Relaxed structures from a DFT study of the bcc W(110) / 7 C atoms per nm² / bcc W(110) junction

They can include metastable forms and reference structures, such as a clean host or a free molecule. Learned potentials proposed many of the starting structures, and made any amorphous part.

The stack (C4W80), relaxed in r2SCAN under constraints:
84
Lattice="7.7624 0 0 2.5875 7.3185 0 0 0 34" pbc="T T F"
W 3.881 0 6.5
W 1.294 0.915 6.5
W 6.469 1.83 6.5
W 3.881 2.744 6.5
W 1.294 3.659 6.5
W 6.469 4.574 6.5
W 3.881 5.489 6.5
W 9.056 6.404 6.5
W 0 0 8.741
W 5.175 0.915 8.741
W 2.587 1.83 8.741
W 7.762 2.744 8.741
W 5.175 3.659 8.741
W 2.587 4.574 8.741
W 7.762 5.489 8.741
W 5.175 6.404 8.741
W 1.293 0.915 10.987
W 6.461 1.832 10.983
W 3.885 2.744 10.987
W 1.294 3.661 10.985
W 6.461 4.575 10.985
W 3.886 5.485 10.992
W 9.051 6.405 10.983
W 6.466 7.315 10.991
W 5.164 0.928 13.241
W 2.611 1.836 13.202
W 7.746 2.759 13.211
W 2.6 4.57 13.217
W 7.744 5.49 13.222
W 5.185 6.405 13.241
W 2.584 7.307 13.196
W 5.164 3.685 13.267
W 1.368 0.849 15.356
W 6.525 1.768 15.44
W 1.293 3.549 15.401
W 9.039 6.287 15.402
W 3.888 0.157 15.578
W 3.878 2.891 15.582
W 6.385 4.695 15.589
W 3.811 5.593 15.566
C 5.694 0.311 16.774
C 8.227 2.043 16.753
C 5.65 3.094 16.779
C 8.182 4.826 16.758
W 7.491 0.442 17.943
W 2.236 2.246 17.95
W 2.226 4.98 17.954
W 4.89 6.863 17.966
W 4.821 1.589 18.131
W 7.352 3.369 18.092
W 7.425 6.169 18.13
W 4.746 4.288 18.176
W 3.514 0.568 20.315
W 0.95 1.452 20.265
W 6.13 2.378 20.321
W 3.503 3.301 20.329
W 8.713 4.209 20.29
W 6.118 5.148 20.336
W 3.517 6.05 20.291
W 8.72 6.965 20.31
W 7.415 0.563 22.546
W 4.82 1.476 22.547
W 2.229 2.393 22.545
W 7.416 3.305 22.549
W 4.82 4.222 22.544
W 2.235 5.14 22.541
W 7.413 6.051 22.549
W 4.816 6.97 22.54
W 3.526 0.563 24.79
W 0.939 1.478 24.79
W 6.114 2.393 24.79
W 3.526 3.308 24.79
W 8.701 4.222 24.79
W 6.114 5.137 24.79
W 3.526 6.052 24.79
W 8.701 6.967 24.79
W 7.407 0.563 27.031
W 4.82 1.478 27.031
W 2.232 2.393 27.031
W 7.407 3.308 27.031
W 4.82 4.222 27.031
W 2.233 5.137 27.031
W 7.407 6.052 27.031
W 4.82 6.967 27.031

The stack (C4W80), relaxed in r2SCAN under constraints:
84
Lattice="7.7624 0 0 2.5875 7.3185 0 0 0 34" pbc="T T F"
W 3.881 0 6.5
W 1.294 0.915 6.5
W 6.469 1.83 6.5
W 3.881 2.744 6.5
W 1.294 3.659 6.5
W 6.469 4.574 6.5
W 3.881 5.489 6.5
W 9.056 6.404 6.5
W 0 0 8.741
W 5.175 0.915 8.741
W 2.587 1.83 8.741
W 7.762 2.744 8.741
W 5.175 3.659 8.741
W 2.587 4.574 8.741
W 7.762 5.489 8.741
W 5.175 6.404 8.741
W 1.294 0.918 10.987
W 6.472 1.828 10.988
W 3.884 2.742 10.992
W 1.3 3.663 10.986
W 6.466 4.575 10.988
W 3.876 5.484 10.986
W 9.061 6.397 10.981
W 6.47 7.315 10.989
W 5.187 0.897 13.227
W 2.584 1.836 13.22
W 7.771 2.759 13.206
W 5.171 3.664 13.219
W 7.788 5.477 13.223
W 5.158 6.403 13.206
W 2.59 7.29 13.222
W 2.605 4.551 13.271
W 3.802 0.045 15.407
W 1.204 0.909 15.41
W 6.452 1.918 15.408
W 6.504 4.658 15.409
W 3.928 2.68 15.534
W 9.097 6.344 15.546
W 1.359 3.541 15.586
W 3.968 5.388 15.584
C 7.256 0.591 16.77
C 7.314 3.376 16.769
C 7.371 6.162 16.769
C 4.726 7.035 16.769
W 5.53 0.409 17.992
W 2.897 1.364 17.955
W 5.506 3.211 17.952
W 2.937 4.072 18.004
W 8.124 2.094 18.13
W 8.175 4.834 18.13
W 5.661 5.843 18.128
W 3.063 6.707 18.132
W 1.708 0.35 20.332
W 6.839 1.275 20.316
W 4.26 2.202 20.268
W 1.694 3.088 20.319
W 6.857 3.993 20.332
W 4.281 4.917 20.318
W 9.44 5.856 20.311
W 6.863 6.78 20.316
W 2.981 4.011 22.546
W 8.155 4.925 22.55
W 2.983 6.756 22.549
W 5.566 0.356 22.557
W 2.989 1.268 22.552
W 8.161 2.178 22.55
W 5.564 3.09 22.552
W 5.571 5.835 22.551
W 1.69 0.349 24.797
W 6.865 1.264 24.797
W 4.277 2.179 24.797
W 1.69 3.094 24.797
W 6.865 4.009 24.797
W 4.277 4.923 24.797
W 9.452 5.838 24.797
W 6.865 6.753 24.797
W 5.571 0.349 27.038
W 2.983 1.264 27.038
W 8.158 2.179 27.038
W 5.571 3.094 27.038
W 2.983 4.009 27.038
W 8.158 4.923 27.038
W 5.571 5.838 27.038
W 2.983 6.753 27.038

The stack (C4W80), relaxed in r2SCAN under constraints:
84
Lattice="7.7624 0 0 2.5875 7.3185 0 0 0 34" pbc="T T F"
W 3.881 0 6.5
W 1.294 0.915 6.5
W 6.469 1.83 6.5
W 3.881 2.744 6.5
W 1.294 3.659 6.5
W 6.469 4.574 6.5
W 3.881 5.489 6.5
W 9.056 6.404 6.5
W 0 0 8.741
W 5.175 0.915 8.741
W 2.587 1.83 8.741
W 7.762 2.744 8.741
W 5.175 3.659 8.741
W 2.587 4.574 8.741
W 7.762 5.489 8.741
W 5.175 6.404 8.741
W 1.294 0.916 10.992
W 6.469 1.83 10.989
W 3.88 2.74 10.983
W 1.294 3.654 10.985
W 6.474 4.574 10.982
W 3.878 5.493 10.987
W 9.056 6.404 10.99
W 6.474 7.315 10.986
W 7.757 0.009 13.231
W 5.183 0.898 13.241
W 2.595 1.814 13.239
W 7.776 2.733 13.242
W 5.174 3.661 13.195
W 2.573 4.568 13.203
W 7.777 5.476 13.24
W 5.187 6.415 13.203
W 3.857 2.827 15.417
W 6.399 4.622 15.42
W 3.843 5.542 15.355
W 6.465 1.837 15.456
W 1.273 3.564 15.537
W 6.562 7.311 15.531
W 1.365 0.813 15.569
W 9.125 6.3 15.57
C 7.36 0.568 16.78
C 4.749 1.553 16.765
C 7.304 3.357 16.767
C 4.693 4.342 16.753
W 3.017 1.346 17.995
W 2.925 4.098 17.964
W 8.078 4.918 18.002
W 5.515 5.929 17.963
W 5.653 0.289 18.113
W 8.195 2.084 18.116
W 5.588 3.074 18.077
W 3.035 6.687 18.177
W 1.717 0.342 20.33
W 6.878 1.249 20.337
W 4.276 2.177 20.29
W 1.696 3.097 20.294
W 6.87 4.012 20.291
W 4.295 4.901 20.301
W 9.453 5.813 20.329
W 6.863 6.753 20.293
W 2.996 1.257 22.548
W 8.173 2.171 22.549
W 5.583 3.081 22.543
W 2.996 3.995 22.541
W 8.166 4.914 22.547
W 5.584 5.825 22.542
W 2.999 6.737 22.545
W 5.578 0.337 22.55
W 1.702 0.338 24.791
W 6.877 1.253 24.791
W 4.289 2.167 24.791
W 1.702 3.082 24.791
W 6.877 3.997 24.791
W 4.289 4.912 24.791
W 9.464 5.827 24.791
W 6.877 6.741 24.791
W 5.583 0.338 27.032
W 2.995 1.253 27.032
W 8.17 2.167 27.032
W 5.583 3.082 27.032
W 2.995 3.997 27.032
W 8.17 4.912 27.032
W 5.583 5.827 27.032
W 2.995 6.741 27.032

The stack (C4W80), relaxed in r2SCAN under constraints:
84
Lattice="7.7624 0 0 2.5875 7.3185 0 0 0 34" pbc="T T F"
W 3.881 0 6.5
W 1.294 0.915 6.5
W 6.469 1.83 6.5
W 3.881 2.744 6.5
W 1.294 3.659 6.5
W 6.469 4.574 6.5
W 3.881 5.489 6.5
W 9.056 6.404 6.5
W 0 0 8.741
W 5.175 0.915 8.741
W 2.587 1.83 8.741
W 7.762 2.744 8.741
W 5.175 3.659 8.741
W 2.587 4.574 8.741
W 7.762 5.489 8.741
W 5.175 6.404 8.741
W 3.879 0 11.012
W 1.3 0.891 10.96
W 6.449 1.82 10.974
W 3.886 2.75 10.988
W 9.058 3.669 10.963
W 6.471 4.581 10.991
W 3.883 5.491 11.004
W 9.04 6.403 10.995
W 7.849 2.626 13.083
W 2.593 1.856 13.214
W 2.553 4.593 13.205
W 10.298 7.305 13.246
W 5.175 0.939 13.255
W 5.22 3.698 13.262
W 7.719 5.518 13.338
W 5.155 6.441 13.251
C 7.04 3.815 14.468
W 1.24 0.896 15.43
W 3.844 2.755 15.389
W 3.764 5.437 15.43
W 3.782 0.203 15.601
W 6.399 2.096 15.593
W 8.928 3.813 15.565
W 8.939 6.661 15.658
W 6.278 4.977 15.894
C 8.224 2.245 16.78
C 2.964 3.946 16.78
C 3.027 6.76 16.788
W 4.838 1.395 17.979
W 2.244 2.354 17.973
W 4.786 4.117 17.989
W 4.827 6.881 17.985
W 7.389 0.743 18.122
W 2.207 5.277 18.126
W 7.444 6.057 18.07
W 7.34 3.43 18.203
W 3.518 0.571 20.276
W 0.95 1.494 20.328
W 6.078 2.417 20.337
W 3.522 3.306 20.291
W 8.713 4.236 20.331
W 6.087 5.166 20.319
W 3.533 6.075 20.305
W 8.689 7.001 20.337
W 4.809 4.248 22.549
W 7.4 6.074 22.548
W 7.4 0.585 22.553
W 4.805 1.501 22.553
W 2.233 2.412 22.557
W 7.398 3.33 22.552
W 2.23 5.158 22.555
W 4.818 6.991 22.551
W 3.517 0.586 24.798
W 0.93 1.501 24.798
W 6.105 2.416 24.798
W 3.517 3.331 24.798
W 8.692 4.246 24.798
W 6.105 5.16 24.798
W 3.517 6.075 24.798
W 8.692 6.99 24.798
W 7.398 0.586 27.039
W 4.811 1.501 27.039
W 2.223 2.416 27.039
W 7.398 3.331 27.039
W 4.811 4.246 27.039
W 2.223 5.16 27.039
W 7.398 6.075 27.039
W 4.811 6.99 27.039

The stack (C4W79), relaxed in r2SCAN under constraints:
83
Lattice="7.7624 0 0 2.5875 7.3185 0 0 0 34" pbc="T T F"
W 3.881 0 6.5
W 1.294 0.915 6.5
W 6.469 1.83 6.5
W 3.881 2.744 6.5
W 1.294 3.659 6.5
W 6.469 4.574 6.5
W 3.881 5.489 6.5
W 9.056 6.404 6.5
W 0 0 8.741
W 5.175 0.915 8.741
W 2.587 1.83 8.741
W 7.762 2.744 8.741
W 5.175 3.659 8.741
W 2.587 4.574 8.741
W 7.762 5.489 8.741
W 5.175 6.404 8.741
W 3.879 0.001 11.001
W 1.299 0.894 10.967
W 6.456 1.829 10.965
W 3.888 2.754 10.995
W 1.308 3.665 10.956
W 6.453 4.576 10.987
W 3.883 5.499 11.011
W 9.059 6.41 10.995
W 7.824 2.622 13.103
W 2.557 1.862 13.193
W 7.79 5.371 13.172
W 7.717 0.002 13.269
W 5.151 0.91 13.269
W 5.184 3.712 13.287
W 2.595 4.591 13.255
W 5.171 6.495 13.311
C 7.004 3.847 14.499
C 6.954 6.786 14.539
W 1.275 1.017 15.545
W 3.809 2.446 15.461
W 6.477 2.098 15.579
W 8.934 3.861 15.572
W 3.634 5.622 15.564
W 8.832 6.7 15.597
W 6.301 5.27 15.678
C 3.155 0.93 16.599
C 3.108 3.868 16.64
W 4.939 1.222 17.826
W 7.569 0.401 17.866
W 7.517 3.131 17.882
W 4.926 4.005 17.851
W 7.554 5.863 17.944
W 4.956 6.806 17.868
W 2.319 2.349 17.963
W 2.284 5.098 18.032
W 3.642 0.404 20.14
W 1.048 1.311 20.147
W 6.225 2.221 20.13
W 6.221 4.968 20.147
W 3.655 3.147 20.153
W 8.801 4.056 20.186
W 3.653 5.892 20.177
W 8.807 6.825 20.174
W 7.52 0.406 22.392
W 4.932 1.324 22.391
W 2.348 2.232 22.395
W 7.516 3.146 22.392
W 4.938 4.061 22.396
W 2.345 4.976 22.394
W 7.517 5.897 22.394
W 4.938 6.809 22.395
W 3.636 0.407 24.639
W 1.048 1.322 24.639
W 6.223 2.237 24.639
W 3.636 3.152 24.639
W 8.811 4.067 24.639
W 6.223 4.981 24.639
W 3.636 5.896 24.639
W 8.811 6.811 24.639
W 7.517 0.407 26.88
W 4.93 1.322 26.88
W 2.342 2.237 26.88
W 7.517 3.152 26.88
W 4.93 4.067 26.88
W 2.342 4.981 26.88
W 7.517 5.896 26.88
W 4.93 6.811 26.88

The stack (C4W80), relaxed in r2SCAN under constraints:
84
Lattice="7.7624 0 0 2.5875 7.3185 0 0 0 34" pbc="T T F"
W 3.881 0 6.5
W 1.294 0.915 6.5
W 6.469 1.83 6.5
W 3.881 2.744 6.5
W 1.294 3.659 6.5
W 6.469 4.574 6.5
W 3.881 5.489 6.5
W 9.056 6.404 6.5
W 0 0 8.741
W 5.175 0.915 8.741
W 2.587 1.83 8.741
W 7.762 2.744 8.741
W 5.175 3.659 8.741
W 2.587 4.574 8.741
W 7.762 5.489 8.741
W 5.175 6.404 8.741
W 3.881 0.001 10.983
W 1.294 0.914 10.991
W 6.468 1.831 10.983
W 3.882 2.744 10.991
W 9.056 3.66 10.983
W 6.469 4.573 10.991
W 3.881 5.49 10.983
W 9.057 6.403 10.991
W 0.001 0.003 13.218
W 5.178 0.909 13.228
W 2.588 1.832 13.218
W 7.766 2.739 13.228
W 5.176 3.662 13.218
W 2.591 4.569 13.228
W 7.763 5.491 13.218
W 5.178 6.398 13.228
W 3.858 0.031 15.388
W 6.446 1.861 15.388
W 9.033 3.691 15.388
W 3.858 5.52 15.388
W 1.322 0.884 15.566
W 3.909 2.714 15.566
W 6.497 4.543 15.566
W 9.084 6.373 15.566
C 7.3 0.658 16.794
C 2.125 2.487 16.794
C 4.713 4.317 16.794
C 7.3 6.147 16.794
W 5.516 0.431 18.021
W 8.104 2.261 18.021
W 2.929 4.091 18.021
W 5.516 5.92 18.021
W 2.98 1.284 18.199
W 5.567 3.114 18.199
W 8.155 4.943 18.199
W 2.98 6.773 18.199
W 1.66 0.406 20.359
W 6.837 1.313 20.369
W 4.247 2.236 20.359
W 1.662 3.142 20.369
W 6.835 4.065 20.359
W 4.25 4.972 20.369
W 9.422 5.895 20.359
W 6.837 6.802 20.369
W 5.544 0.401 22.596
W 2.957 1.314 22.605
W 8.131 2.231 22.596
W 5.545 3.144 22.605
W 2.956 4.06 22.596
W 8.132 4.973 22.605
W 5.544 5.89 22.596
W 2.957 6.803 22.605
W 1.663 0.401 24.846
W 6.838 1.315 24.846
W 4.251 2.23 24.846
W 1.663 3.145 24.846
W 6.838 4.06 24.846
W 4.251 4.975 24.846
W 9.426 5.889 24.846
W 6.838 6.804 24.846
W 5.545 0.401 27.087
W 2.957 1.315 27.087
W 8.132 2.23 27.087
W 5.545 3.145 27.087
W 2.957 4.06 27.087
W 8.132 4.975 27.087
W 5.545 5.889 27.087
W 2.957 6.804 27.087

The stack (C4W79), relaxed in r2SCAN under constraints:
83
Lattice="7.7624 0 0 2.5875 7.3185 0 0 0 34" pbc="T T F"
W 3.881 0 6.5
W 1.294 0.915 6.5
W 6.469 1.83 6.5
W 3.881 2.744 6.5
W 1.294 3.659 6.5
W 6.469 4.574 6.5
W 3.881 5.489 6.5
W 9.056 6.404 6.5
W 0 0 8.741
W 5.175 0.915 8.741
W 2.587 1.83 8.741
W 7.762 2.744 8.741
W 5.175 3.659 8.741
W 2.587 4.574 8.741
W 7.762 5.489 8.741
W 5.175 6.404 8.741
W 1.3 0.917 10.989
W 6.469 1.825 10.987
W 3.884 2.742 10.99
W 9.046 3.661 10.981
W 6.467 4.566 10.995
W 3.886 5.492 10.974
W 9.044 6.406 10.972
W 6.476 7.311 10.99
W 2.589 1.82 13.199
W 7.756 2.738 13.24
W 5.206 3.667 13.221
W 2.59 4.558 13.182
W 7.774 5.503 13.24
W 5.2 6.4 13.216
W 10.323 7.294 13.181
W 5.164 0.948 13.268
W 1.265 0.63 15.342
W 3.939 5.047 15.43
W 3.867 0.133 15.529
W 1.572 3.458 15.462
W 6.552 4.706 15.517
W 9.004 6.479 15.528
W 6.461 1.974 15.558
C 3.301 3.516 16.607
C 3.123 6.453 16.631
C 8.363 1.986 16.663
C 8.375 4.786 16.652
W 5.016 1.23 17.845
W 2.448 2.082 17.857
W 4.971 3.91 17.862
W 2.341 4.982 17.932
W 4.963 6.651 17.85
W 7.578 0.51 17.983
W 7.553 3.277 18.007
W 7.475 5.969 18.061
W 3.665 0.378 20.186
W 1.101 1.295 20.196
W 6.255 2.21 20.195
W 3.68 3.103 20.157
W 8.863 4.028 20.213
W 6.24 4.95 20.218
W 3.689 5.858 20.171
W 8.862 6.786 20.209
W 7.562 0.38 22.434
W 4.967 1.297 22.427
W 2.389 2.21 22.434
W 7.556 3.124 22.434
W 4.967 4.04 22.43
W 2.389 4.952 22.437
W 7.557 5.871 22.434
W 4.97 6.788 22.428
W 3.674 0.383 24.677
W 1.087 1.297 24.677
W 6.262 2.212 24.677
W 3.674 3.127 24.677
W 8.849 4.042 24.677
W 6.262 4.957 24.677
W 3.674 5.871 24.677
W 8.849 6.786 24.677
W 7.555 0.383 26.918
W 4.968 1.297 26.918
W 2.38 2.212 26.918
W 7.555 3.127 26.918
W 4.968 4.042 26.918
W 2.38 4.957 26.918
W 7.555 5.871 26.918
W 4.968 6.786 26.918

The stack (C4W80), relaxed in r2SCAN under constraints:
84
Lattice="7.7624 0 0 2.5875 7.3185 0 0 0 34" pbc="T T F"
W 3.881 0 6.5
W 1.294 0.915 6.5
W 6.469 1.83 6.5
W 3.881 2.744 6.5
W 1.294 3.659 6.5
W 6.469 4.574 6.5
W 3.881 5.489 6.5
W 9.056 6.404 6.5
W 0 0 8.741
W 5.175 0.915 8.741
W 2.587 1.83 8.741
W 7.762 2.744 8.741
W 5.175 3.659 8.741
W 2.587 4.574 8.741
W 7.762 5.489 8.741
W 5.175 6.404 8.741
W 3.883 0.002 10.989
W 1.295 0.916 10.988
W 6.467 1.824 10.983
W 3.88 2.744 10.992
W 1.294 3.662 10.978
W 6.468 4.579 10.987
W 3.887 5.488 10.985
W 9.057 6.408 10.987
W 2.588 1.815 13.229
W 7.763 2.746 13.205
W 5.178 3.647 13.203
W 2.582 4.576 13.224
W 7.756 5.507 13.234
W 5.182 6.425 13.233
W 2.595 7.308 13.214
W 5.159 0.914 13.25
W 6.522 1.779 15.359
W 1.351 3.55 15.383
W 3.936 5.429 15.364
W 6.462 4.666 15.462
W 3.816 0.086 15.583
W 1.263 0.892 15.573
W 3.87 2.778 15.567
W 9.033 6.454 15.586
C 5.632 2.981 16.693
C 8.28 4.855 16.689
C 3.061 6.558 16.788
W 7.437 3.235 17.695
W 4.976 1.243 17.926
W 2.356 4.868 17.895
W 2.362 2.083 18.016
W 4.93 6.68 17.966
W 7.51 0.446 18.215
W 4.861 4.048 18.208
W 7.459 5.937 18.184
C 8.23 2.186 19.151
W 3.741 0.269 20.35
W 6.314 2.123 20.323
W 3.698 2.971 20.335
W 8.876 3.87 20.278
W 8.896 6.653 20.338
W 6.278 4.847 20.357
W 3.674 5.71 20.362
W 1.248 0.999 20.533
W 7.59 0.218 22.625
W 5.027 1.147 22.591
W 2.445 2.068 22.625
W 7.609 2.973 22.596
W 5.016 3.887 22.589
W 2.425 4.798 22.594
W 7.606 5.711 22.586
W 5.037 6.609 22.632
W 3.727 0.226 24.849
W 1.14 1.141 24.849
W 6.315 2.056 24.849
W 3.727 2.97 24.849
W 8.902 3.885 24.849
W 6.315 4.8 24.849
W 3.727 5.715 24.849
W 8.902 6.63 24.849
W 7.609 0.226 27.09
W 5.021 1.141 27.09
W 2.434 2.056 27.09
W 7.609 2.97 27.09
W 5.021 3.885 27.09
W 2.434 4.8 27.09
W 7.609 5.715 27.09
W 5.021 6.63 27.09

The stack (C4W79), relaxed in r2SCAN under constraints:
83
Lattice="7.7624 0 0 2.5875 7.3185 0 0 0 34" pbc="T T F"
W 3.881 0 6.5
W 1.294 0.915 6.5
W 6.469 1.83 6.5
W 3.881 2.744 6.5
W 1.294 3.659 6.5
W 6.469 4.574 6.5
W 3.881 5.489 6.5
W 9.056 6.404 6.5
W 0 0 8.741
W 5.175 0.915 8.741
W 2.587 1.83 8.741
W 7.762 2.744 8.741
W 5.175 3.659 8.741
W 2.587 4.574 8.741
W 7.762 5.489 8.741
W 5.175 6.404 8.741
W 3.883 0.002 10.991
W 1.297 0.914 10.985
W 6.466 1.83 10.989
W 3.882 2.744 10.99
W 9.055 3.659 10.989
W 6.469 4.575 10.983
W 3.883 5.489 10.981
W 9.054 6.405 10.989
W 2.604 1.833 13.237
W 7.768 2.741 13.205
W 5.178 3.652 13.216
W 2.587 4.563 13.223
W 7.757 5.494 13.228
W 5.181 6.41 13.214
W 10.334 7.317 13.2
W 5.159 0.917 13.252
W 1.285 0.928 15.391
W 6.502 4.539 15.408
W 3.867 5.495 15.374
W 6.484 1.817 15.46
W 9.04 3.652 15.475
W 9.037 6.401 15.478
W 3.939 2.783 15.598
W 6.415 7.291 15.593
W 2.851 7.051 17.575
W 2.457 1.694 17.707
W 2.466 4.456 17.745
W 5.118 4.896 17.719
W 5.277 1.133 17.811
W 7.703 2.782 17.779
C 4.129 2.996 17.759
W 7.735 5.583 17.779
C 6.106 7.081 17.776
C 4.761 6.994 18.533
C 7.129 0.98 18.837
W 3.814 0.112 20.028
W 3.864 2.92 19.952
W 9.038 6.565 20.021
W 1.197 1.076 20.073
W 9.006 3.789 20.065
W 6.485 4.694 20.129
W 3.87 5.625 20.084
W 6.349 2.094 20.297
W 7.705 0.154 22.33
W 5.099 1.06 22.344
W 2.54 1.982 22.297
W 2.538 4.728 22.304
W 7.722 5.654 22.323
W 5.121 6.567 22.317
W 7.733 2.915 22.371
W 5.101 3.84 22.352
W 3.826 0.165 24.574
W 1.239 1.08 24.574
W 6.414 1.995 24.574
W 3.826 2.91 24.574
W 9.001 3.824 24.574
W 6.414 4.739 24.574
W 3.826 5.654 24.574
W 9.001 6.569 24.574
W 7.707 0.165 26.815
W 5.12 1.08 26.815
W 2.533 1.995 26.815
W 7.707 2.91 26.815
W 5.12 3.824 26.815
W 2.533 4.739 26.815
W 7.707 5.654 26.815
W 5.12 6.569 26.815

The stack (C4W80), relaxed in r2SCAN under constraints:
84
Lattice="7.7624 0 0 2.5875 7.3185 0 0 0 34" pbc="T T F"
W 3.881 0 6.5
W 1.294 0.915 6.5
W 6.469 1.83 6.5
W 3.881 2.744 6.5
W 1.294 3.659 6.5
W 6.469 4.574 6.5
W 3.881 5.489 6.5
W 9.056 6.404 6.5
W 0 0 8.741
W 5.175 0.915 8.741
W 2.587 1.83 8.741
W 7.762 2.744 8.741
W 5.175 3.659 8.741
W 2.587 4.574 8.741
W 7.762 5.489 8.741
W 5.175 6.404 8.741
W 1.295 0.906 11.003
W 6.469 1.821 10.99
W 3.868 2.733 10.964
W 9.05 3.651 10.998
W 6.492 4.576 10.965
W 3.86 5.51 10.962
W 9.058 6.402 11.01
W 6.479 7.315 10.991
W 5.07 3.793 13.045
W 2.611 1.819 13.24
W 5.234 6.405 13.213
W 5.218 0.913 13.304
W 7.78 2.667 13.257
W 2.565 4.548 13.278
W 7.784 5.468 13.263
W 2.608 7.261 13.259
C 5.855 2.579 14.409
W 6.586 4.331 15.334
W 1.463 0.743 15.373
W 3.965 2.679 15.531
W 3.904 5.449 15.541
W 9.106 6.303 15.606
W 1.338 3.561 15.661
W 6.553 7.233 15.659
W 6.67 1.588 15.902
C 5.854 5.57 16.697
C 0.744 1.817 16.895
W 5.022 3.912 17.689
W 2.546 1.921 17.933
W 7.695 5.544 17.927
W 2.522 4.641 17.987
W 7.741 0.019 18.055
W 5.152 0.999 18.059
W 5.077 6.604 18.219
W 7.583 2.92 18.26
C 5.685 2.811 19.181
W 3.888 0.007 20.348
W 3.9 2.772 20.282
W 9.053 3.67 20.334
W 6.412 4.595 20.34
W 3.842 5.509 20.334
W 9.033 6.374 20.315
W 1.32 0.953 20.38
W 6.569 1.671 20.548
W 5.166 0.889 22.627
W 2.595 1.821 22.602
W 7.78 2.746 22.629
W 5.173 3.645 22.603
W 2.593 4.559 22.584
W 7.757 5.469 22.594
W 5.172 6.391 22.589
W 2.606 7.274 22.631
W 1.298 0.896 24.852
W 6.473 1.81 24.852
W 3.885 2.725 24.852
W 1.298 3.64 24.852
W 6.473 4.555 24.852
W 3.885 5.47 24.852
W 9.06 6.385 24.852
W 6.473 7.299 24.852
W 5.179 0.896 27.093
W 2.592 1.81 27.093
W 7.767 2.725 27.093
W 5.179 3.64 27.093
W 2.592 4.555 27.093
W 7.767 5.47 27.093
W 5.179 6.385 27.093
W 2.592 7.299 27.093

The stack (C4W80), relaxed in r2SCAN under constraints:
84
Lattice="7.7624 0 0 2.5875 7.3185 0 0 0 34" pbc="T T F"
W 3.881 0 6.5
W 1.294 0.915 6.5
W 6.469 1.83 6.5
W 3.881 2.744 6.5
W 1.294 3.659 6.5
W 6.469 4.574 6.5
W 3.881 5.489 6.5
W 9.056 6.404 6.5
W 0 0 8.741
W 5.175 0.915 8.741
W 2.587 1.83 8.741
W 7.762 2.744 8.741
W 5.175 3.659 8.741
W 2.587 4.574 8.741
W 7.762 5.489 8.741
W 5.175 6.404 8.741
W 1.292 0.91 11.006
W 6.468 1.82 10.992
W 3.878 2.735 10.961
W 9.05 3.654 10.985
W 6.483 4.584 10.973
W 3.874 5.512 10.96
W 9.056 6.402 11.01
W 6.48 7.317 11.002
W 5.087 3.788 13.08
W 2.624 1.819 13.205
W 2.583 4.556 13.208
W 5.216 0.882 13.316
W 7.717 2.712 13.251
W 7.759 5.476 13.252
W 5.221 6.406 13.269
W 2.615 7.264 13.27
C 5.901 2.61 14.453
W 1.39 0.953 15.412
W 1.313 3.683 15.362
W 4.023 2.528 15.515
W 6.549 4.34 15.595
W 4.001 5.393 15.572
W 9.164 6.234 15.584
W 6.584 7.075 15.682
W 6.647 1.465 15.884
C 2.134 2.425 16.693
C 4.691 6.995 16.795
W 2.995 4.007 17.669
W 8.069 2.421 17.937
W 5.472 3.217 18.017
W 8.095 5.152 17.973
W 2.886 6.898 18.003
W 5.438 0.523 18.053
W 2.889 1.225 18.126
W 5.562 5.802 18.144
C 2.257 5.142 19.086
W 1.553 3.357 20.25
W 1.511 0.585 20.316
W 6.732 1.534 20.292
W 4.13 2.386 20.297
W 6.743 4.226 20.331
W 4.075 5.125 20.276
W 6.679 6.96 20.364
W 9.18 6.228 20.498
W 5.396 3.341 22.547
W 5.385 0.624 22.597
W 2.813 1.518 22.557
W 7.997 2.429 22.562
W 2.808 4.254 22.566
W 7.973 5.153 22.6
W 5.392 6.081 22.569
W 2.821 7.014 22.596
W 1.515 0.598 24.819
W 6.69 1.513 24.819
W 4.103 2.428 24.819
W 1.515 3.343 24.819
W 6.69 4.258 24.819
W 4.103 5.172 24.819
W 9.278 6.087 24.819
W 6.69 7.002 24.819
W 5.397 0.598 27.06
W 2.809 1.513 27.06
W 7.984 2.428 27.06
W 5.397 3.343 27.06
W 2.809 4.258 27.06
W 7.984 5.172 27.06
W 5.397 6.087 27.06
W 2.809 7.002 27.06
